Relaxed point defects in Zn3Tl2Mo6O16 (R-3m)

Each is one defect in a periodic cell, named by the atoms that it adds and removes. Nearby atoms may have rearranged, and its site needn't be the most stable one. Unless it was free, the lattice is the bulk crystal's, which may come from another functional.

Mo in place of one Zn atom (Mo19O48Tl6Zn8, charge +1, atomic moments summing to 0.9 μB), loosely relaxed in r2SCAN+rVV10:
81
Lattice="-8.6473 -4.9925 0 -8.6473 4.9925 0 0 3.3283 -12.2081" pbc="T T T"
Zn -11.467 3.268 -12.174
Zn -5.777 3.296 -12.164
Zn -8.649 8.29 -12.133
Zn -11.494 -0.007 -11.425
Zn -5.772 -0.01 -11.435
Zn -8.632 4.942 -11.425
O -14.394 1.648 -11.032
O -8.626 1.649 -10.977
O -2.873 1.645 -11.012
O -11.516 1.785 -10.758
O -5.743 1.782 -10.758
O -12.848 4.079 -10.768
O -10.203 4.073 -10.768
O -7.062 4.073 -10.763
O -4.413 4.073 -10.759
O -9.968 -0.934 -10.735
O -7.305 -0.929 -10.741
O -8.638 6.751 -10.75
Mo -8.631 0.195 -9.558
Mo -15.66 2.368 -9.572
Mo -13.134 2.391 -9.568
Mo -9.891 2.372 -9.555
Mo -4.133 2.387 -9.558
Mo -1.608 2.365 -9.554
Mo -11.528 5.168 -9.561
Mo -5.742 5.172 -9.569
Mo -7.37 2.37 -9.546
O -8.629 -1.712 -8.593
O -11.534 3.317 -8.602
O -5.73 3.322 -8.593
O -12.963 0.827 -8.428
O -10.054 0.826 -8.395
O -7.205 0.819 -8.397
O -4.292 0.828 -8.406
O -14.402 3.267 -8.392
O -8.632 3.297 -8.401
O -2.864 3.265 -8.377
O -10.103 5.799 -8.405
O -7.151 5.812 -8.405
Tl -11.568 0.038 -6.605
Tl -5.703 0.014 -6.586
Tl -8.629 4.99 -6.601
Tl -8.702 -1.53 -6.074
Tl -11.529 3.385 -5.729
Tl -5.793 3.45 -5.702
O -7.167 -2.424 -3.963
O -10.061 -2.43 -3.799
O -2.91 0.045 -3.781
O -12.97 2.491 -3.833
O -10.066 2.478 -3.827
O -7.259 2.503 -3.832
O -4.318 2.503 -3.819
O -8.626 -0.059 -3.694
O -14.407 0.053 -3.658
O -5.771 0.036 -3.588
O -11.561 0.061 -3.585
O -8.694 5.05 -3.563
Mo -13.136 0.973 -2.675
Mo -4.175 0.953 -2.656
Mo -11.609 -1.832 -2.623
Mo -5.723 -1.841 -2.646
Mo -1.659 0.936 -2.577
Mo -15.863 1.019 -2.575
Mo -9.949 1.007 -2.623
Mo -7.345 1.038 -2.626
Mo -8.671 3.16 -2.623
Mo -8.522 -1.858 -2.528
O -10.082 -0.839 -1.577
O -7.192 -0.792 -1.51
O -12.813 -0.763 -1.407
O -4.472 -0.764 -1.428
O -11.505 1.506 -1.414
O -5.815 1.529 -1.414
O -10.027 4.233 -1.443
O -7.363 4.247 -1.428
O -8.733 -3.435 -1.282
O -14.446 1.631 -1.2
O -8.654 1.709 -1.176
O -2.955 1.685 -1.172
Zn -5.782 3.372 -0.758
Zn -11.56 3.326 -0.718

Mo in place of one Tl atom (Mo19O48Tl5Zn9, charge +3), loosely relaxed in r2SCAN+rVV10:
81
Lattice="-8.6473 -4.9925 0 -8.6473 4.9925 0 0 3.3283 -12.2081" pbc="T T T"
Zn -8.646 -1.661 -12.164
Zn -11.527 3.326 -12.156
Zn -5.764 3.333 -12.154
Zn -11.53 -0.001 -11.405
Zn -5.76 -0.004 -11.409
Zn -8.644 4.987 -11.406
O -14.385 1.644 -11.001
O -2.889 1.645 -11.005
O -8.639 1.678 -11.015
O -9.963 -0.906 -10.775
O -7.324 -0.909 -10.775
O -11.518 1.801 -10.754
O -5.764 1.803 -10.764
O -10.208 4.085 -10.76
O -7.075 4.089 -10.758
O -8.641 6.789 -10.762
O -12.853 4.079 -10.748
O -4.433 4.08 -10.745
Mo -8.641 0.197 -9.562
Mo -15.67 2.387 -9.558
Mo -9.9 2.409 -9.552
Mo -1.611 2.392 -9.557
Mo -13.128 2.364 -9.533
Mo -7.384 2.409 -9.547
Mo -4.158 2.37 -9.547
Mo -11.552 5.183 -9.544
Mo -5.727 5.188 -9.534
O -8.645 -1.668 -8.597
O -11.52 3.321 -8.583
O -5.76 3.318 -8.584
O -12.968 0.827 -8.357
O -10.058 0.842 -8.42
O -7.211 0.833 -8.434
O -4.307 0.831 -8.371
O -14.405 3.295 -8.412
O -8.64 3.308 -8.376
O -2.88 3.292 -8.415
O -10.099 5.825 -8.432
O -7.174 5.83 -8.414
Tl -11.209 -0.189 -6.583
Tl -5.991 -0.134 -6.597
Tl -8.647 5.24 -6.603
Tl -11.553 3.333 -5.834
Tl -5.778 3.341 -5.835
Mo -8.621 -1.649 -4.591
O -7.155 -2.532 -3.996
O -10.103 -2.479 -3.878
O -8.682 0.048 -3.938
O -14.426 0.026 -3.785
O -2.89 0.039 -3.801
O -12.996 2.499 -3.782
O -10.096 2.499 -3.773
O -7.236 2.485 -3.795
O -4.324 2.501 -3.781
O -11.551 0.016 -3.58
O -5.771 0.01 -3.583
O -8.655 4.993 -3.579
Mo -13.167 0.945 -2.651
Mo -4.143 0.947 -2.661
Mo -8.654 3.119 -2.657
Mo -11.592 -1.831 -2.608
Mo -5.72 -1.826 -2.611
Mo -15.692 0.879 -2.612
Mo -1.628 0.884 -2.602
Mo -9.984 0.974 -2.607
Mo -7.332 0.971 -2.603
O -8.655 -3.402 -1.552
O -7.152 -0.787 -1.567
O -10.175 -0.777 -1.537
O -12.841 -0.775 -1.43
O -4.467 -0.792 -1.433
O -11.509 1.536 -1.432
O -5.81 1.532 -1.432
O -9.988 4.262 -1.435
O -7.304 4.26 -1.439
O -14.439 1.681 -1.186
O -8.656 1.66 -1.183
O -2.895 1.671 -1.18
Zn -8.659 -1.657 -0.714
Zn -11.531 3.336 -0.705
Zn -5.762 3.334 -0.702

Mo in place of one Tl atom (Mo19O48Tl5Zn9, charge +1, atomic moments summing to 1.8 μB), loosely relaxed in r2SCAN+rVV10:
81
Lattice="-8.6473 -4.9925 0 -8.6473 4.9925 0 0 3.3283 -12.2081" pbc="T T T"
Zn -8.646 -1.654 -12.189
Zn -11.527 3.322 -12.195
Zn -5.768 3.326 -12.194
Zn -11.528 -0.006 -11.426
Zn -5.763 -0.007 -11.428
Zn -8.645 4.99 -11.432
O -14.392 1.649 -11.006
O -2.889 1.649 -11.01
O -8.641 1.674 -11.011
O -9.965 -0.904 -10.756
O -7.321 -0.907 -10.753
O -11.516 1.797 -10.756
O -5.768 1.798 -10.76
O -12.855 4.079 -10.752
O -10.207 4.089 -10.759
O -7.08 4.092 -10.756
O -8.641 6.791 -10.754
O -4.433 4.078 -10.75
Mo -8.644 0.201 -9.557
Mo -15.669 2.385 -9.556
Mo -9.903 2.41 -9.553
Mo -7.382 2.41 -9.55
Mo -4.158 2.373 -9.553
Mo -1.615 2.387 -9.558
Mo -11.546 5.182 -9.551
Mo -13.126 2.374 -9.546
Mo -5.739 5.182 -9.546
O -8.644 -1.668 -8.573
O -11.522 3.322 -8.593
O -5.76 3.318 -8.593
O -12.974 0.829 -8.369
O -10.061 0.849 -8.41
O -7.218 0.844 -8.417
O -4.309 0.83 -8.376
O -14.4 3.291 -8.407
O -8.641 3.311 -8.376
O -2.885 3.29 -8.411
O -10.107 5.824 -8.419
O -7.172 5.826 -8.408
Tl -11.323 -0.125 -6.583
Tl -5.929 -0.103 -6.584
Tl -8.649 5.164 -6.582
Tl -11.511 3.334 -5.686
Tl -5.793 3.317 -5.684
Mo -8.663 -1.631 -4.829
O -10.096 -2.5 -3.857
O -7.216 -2.496 -3.856
O -8.648 0.05 -3.944
O -14.421 0.04 -3.799
O -2.888 0.046 -3.804
O -13.008 2.495 -3.801
O -10.06 2.507 -3.812
O -7.25 2.505 -3.814
O -4.305 2.497 -3.79
O -11.541 0.004 -3.586
O -5.764 0.006 -3.592
O -8.653 5.007 -3.596
Mo -8.655 3.126 -2.655
Mo -11.553 -1.839 -2.618
Mo -5.756 -1.838 -2.625
Mo -15.688 0.909 -2.629
Mo -9.932 0.948 -2.632
Mo -4.151 0.948 -2.647
Mo -1.62 0.907 -2.625
Mo -13.156 0.953 -2.648
Mo -7.373 0.95 -2.633
O -8.65 -3.441 -1.474
O -10.188 -0.792 -1.488
O -7.114 -0.785 -1.49
O -12.856 -0.776 -1.442
O -4.447 -0.78 -1.445
O -11.527 1.529 -1.438
O -5.781 1.531 -1.437
O -9.993 4.261 -1.436
O -7.311 4.258 -1.438
O -14.423 1.671 -1.183
O -8.652 1.671 -1.18
O -2.886 1.667 -1.179
Zn -8.649 -1.666 -0.726
Zn -11.532 3.322 -0.734
Zn -5.77 3.326 -0.73

Mo in place of one Tl atom (Mo19O48Tl5Zn9, charge +2, atomic moments summing to 2.7 μB), loosely relaxed in r2SCAN+rVV10:
81
Lattice="-8.6473 -4.9925 0 -8.6473 4.9925 0 0 3.3283 -12.2081" pbc="T T T"
Zn -8.646 -1.662 -12.175
Zn -11.528 3.325 -12.175
Zn -5.766 3.326 -12.175
Zn -11.526 -0.004 -11.424
Zn -5.765 -0.005 -11.424
Zn -8.645 4.991 -11.421
O -14.388 1.648 -11.003
O -2.891 1.648 -11.005
O -8.64 1.676 -11.005
O -9.964 -0.904 -10.759
O -7.323 -0.908 -10.757
O -11.514 1.797 -10.754
O -5.77 1.798 -10.758
O -12.856 4.08 -10.752
O -10.208 4.091 -10.758
O -7.079 4.094 -10.757
O -4.431 4.079 -10.752
O -8.641 6.791 -10.753
Mo -8.643 0.201 -9.554
Mo -15.667 2.386 -9.555
Mo -1.614 2.389 -9.554
Mo -13.123 2.376 -9.542
Mo -9.903 2.412 -9.549
Mo -7.38 2.413 -9.545
Mo -4.162 2.375 -9.55
Mo -11.547 5.18 -9.546
Mo -5.737 5.181 -9.543
O -8.642 -1.668 -8.564
O -11.521 3.322 -8.584
O -5.758 3.32 -8.585
O -12.973 0.83 -8.363
O -10.06 0.849 -8.408
O -7.215 0.843 -8.417
O -4.309 0.831 -8.368
O -14.399 3.291 -8.405
O -8.641 3.313 -8.367
O -2.885 3.29 -8.409
O -10.106 5.824 -8.417
O -7.17 5.827 -8.408
Tl -11.328 -0.121 -6.612
Tl -5.931 -0.103 -6.611
Tl -8.643 5.185 -6.612
Tl -11.529 3.344 -5.734
Tl -5.778 3.33 -5.734
Mo -8.661 -1.654 -4.872
O -10.09 -2.488 -3.852
O -7.218 -2.487 -3.862
O -8.653 0.002 -3.854
O -14.43 0.039 -3.799
O -2.878 0.042 -3.799
O -13.01 2.495 -3.797
O -10.079 2.481 -3.791
O -7.239 2.477 -3.799
O -4.302 2.501 -3.791
O -11.541 0.01 -3.595
O -5.768 0.011 -3.598
O -8.655 4.992 -3.596
Mo -13.16 0.943 -2.657
Mo -4.15 0.942 -2.657
Mo -8.654 3.124 -2.654
Mo -11.562 -1.831 -2.627
Mo -5.75 -1.831 -2.632
Mo -15.698 0.907 -2.631
Mo -9.956 0.948 -2.627
Mo -7.352 0.947 -2.625
Mo -1.61 0.903 -2.624
O -8.652 -3.429 -1.491
O -10.184 -0.774 -1.49
O -7.118 -0.773 -1.491
O -12.846 -0.779 -1.443
O -4.456 -0.782 -1.447
O -11.511 1.53 -1.444
O -5.795 1.533 -1.445
O -9.991 4.254 -1.442
O -7.313 4.253 -1.445
O -14.421 1.673 -1.193
O -8.653 1.668 -1.187
O -2.888 1.671 -1.19
Zn -8.651 -1.66 -0.715
Zn -11.535 3.328 -0.719
Zn -5.768 3.331 -0.718
